Relaxed structures: ScAs on CdSe(10-10)

The contact is strained to fit the semiconductor's face, in one or more orientations, and the learned potential PET-MAD chose the terminations. DFT then relaxed each cell, with the semiconductor's middle held.

A periodic cell with two interfaces (As28Cd37Sc34Se43), relaxed in r2SCAN:
142
Lattice="4.3461 7.0889 0 -8.6922 7.0889 0 1.7453 -5.0785 38.4993" pbc="T T T"
Se 0 0.879 0.627
Cd -4.346 3.544 0.627
Cd 0 3.544 0.627
Se -4.346 7.968 0.627
Se 0 7.968 0.627
Cd -4.346 10.633 0.627
Cd 0 0 3.136
Se -4.346 4.424 3.136
Se 0 4.424 3.136
Cd -4.346 7.088 3.136
Cd 0 7.089 3.136
Se -4.346 11.513 3.136
Cd -2.173 3.544 4.391
Cd 2.173 3.544 4.391
Se -6.519 7.968 4.391
Se -2.173 7.968 4.391
Se 2.173 7.968 4.391
Cd -2.173 10.633 4.391
Se 2.167 4.39 6.858
Cd -2.277 7.04 6.916
Cd 2.175 7.051 6.868
Se -2.116 11.597 6.855
Se -2.163 4.355 6.995
Cd -6.481 7.207 7.016
Cd -4.278 10.314 7.503
Se -0.015 7.863 8.003
Cd 0.056 3.326 8.092
Se -0.082 0.709 8.206
Cd -4.394 3.42 8.153
Se -4.309 7.915 8.296
Se 1.199 3.385 10.606
Cd -0.18 7.699 10.738
Se -0.908 10.24 10.726
Se -6.318 6.481 10.83
Cd 0.273 0.941 11.006
Cd -0.439 5.175 11.615
Sc -2.992 11.45 11.817
Se -1.956 2 12.435
Se -3.033 5.631 12.515
Se 3.436 5.656 12.499
Se -4.166 9.191 12.453
Sc -4.092 3.347 13.22
Sc 2.295 3.358 13.205
Sc -5.243 6.922 13.206
Sc 1.291 6.953 13.498
As 1.283 1.115 14.174
As -6.296 4.649 14.188
As -0.888 8.215 14.202
As 0.218 4.659 14.259
Sc 0.194 -1.139 15.017
Sc -0.882 2.383 14.986
Sc -2 5.95 14.985
Sc -3.083 9.464 14.977
As -3.084 3.676 15.841
As 3.428 3.679 15.838
As -4.187 7.217 15.842
As -1.975 0.139 15.924
Sc 2.331 1.421 16.669
Sc -5.256 4.955 16.698
Sc 1.261 4.961 16.738
Sc 0.152 8.512 16.694
As 1.232 -0.851 17.543
As -2.034 9.788 17.55
As 0.147 2.699 17.572
As -0.932 6.246 17.584
Sc -0.944 0.439 18.408
Sc -2.035 3.983 18.367
Sc 4.467 3.974 18.358
Sc -3.128 7.521 18.365
As 3.373 1.714 19.235
As -4.228 5.26 19.24
As -3.134 1.724 19.257
As 2.308 5.264 19.289
Sc -6.437 6.532 20.023
Sc -5.344 2.997 20.051
Sc 1.202 2.998 20.087
Sc 0.109 6.55 20.075
As -7.517 4.276 20.947
As -0.978 4.288 20.949
As -2.077 7.827 20.928
As 0.087 0.736 20.952
Sc -2.107 2.031 21.728
Sc -3.17 5.56 21.733
Sc -4.276 9.098 21.728
Sc 3.345 5.555 21.811
As -5.419 6.819 22.528
As -4.299 3.307 22.614
As 2.246 3.293 22.674
As 1.179 6.87 22.68
Sc 1.123 1.01 23.423
Sc 0.067 4.617 23.437
Sc -6.518 4.581 23.472
Sc -1.033 8.126 23.468
As -1.047 2.358 24.311
As -2.104 5.872 24.308
As -3.226 9.383 24.29
As 0.038 -1.219 24.422
Sc -4.363 7.07 24.869
Sc -3.303 3.659 25.044
Sc -2.136 0.099 25.165
Sc 3.372 3.576 25.195
Se 2.242 1.258 25.986
Se -4.277 1.414 26.034
Se -5.39 4.908 26.043
Se 1.222 4.935 26.157
Sc 0.182 2.608 26.553
Cd -2.448 8.472 26.837
Cd -1.514 5.053 27.459
Se -1.317 1.061 27.922
Se 4.581 3.366 27.857
Cd -4.007 6.402 27.857
Cd -0.206 -1.248 28.186
Se -0.438 6.291 30.095
Cd 3.881 2.217 30.152
Se -4.791 6.579 30.351
Cd -0.566 1.643 30.54
Se -0.436 -0.95 30.837
Cd -4.696 1.653 30.837
Se 1.641 2.767 31.499
Se -6.912 2.801 31.571
Se -2.601 2.968 31.592
Cd -2.572 5.708 31.555
Cd 1.938 -1.659 31.691
Cd 1.497 5.408 31.665
Se -2.601 -0.655 34.108
Se 1.745 -0.655 34.108
Cd -2.601 2.01 34.108
Cd 1.745 2.01 34.108
Se -2.601 6.434 34.108
Cd -2.601 9.099 34.108
Cd -0.428 -1.534 35.363
Se -4.774 2.89 35.363
Se -0.428 2.89 35.363
Se 3.918 2.89 35.363
Cd -4.774 5.554 35.363
Cd -0.428 5.554 35.363
Se -0.428 -0.655 37.872
Se 3.918 -0.655 37.872
Cd -4.774 2.01 37.872
Cd -0.428 2.01 37.872
Cd 3.918 2.01 37.872
Se -0.428 6.434 37.872
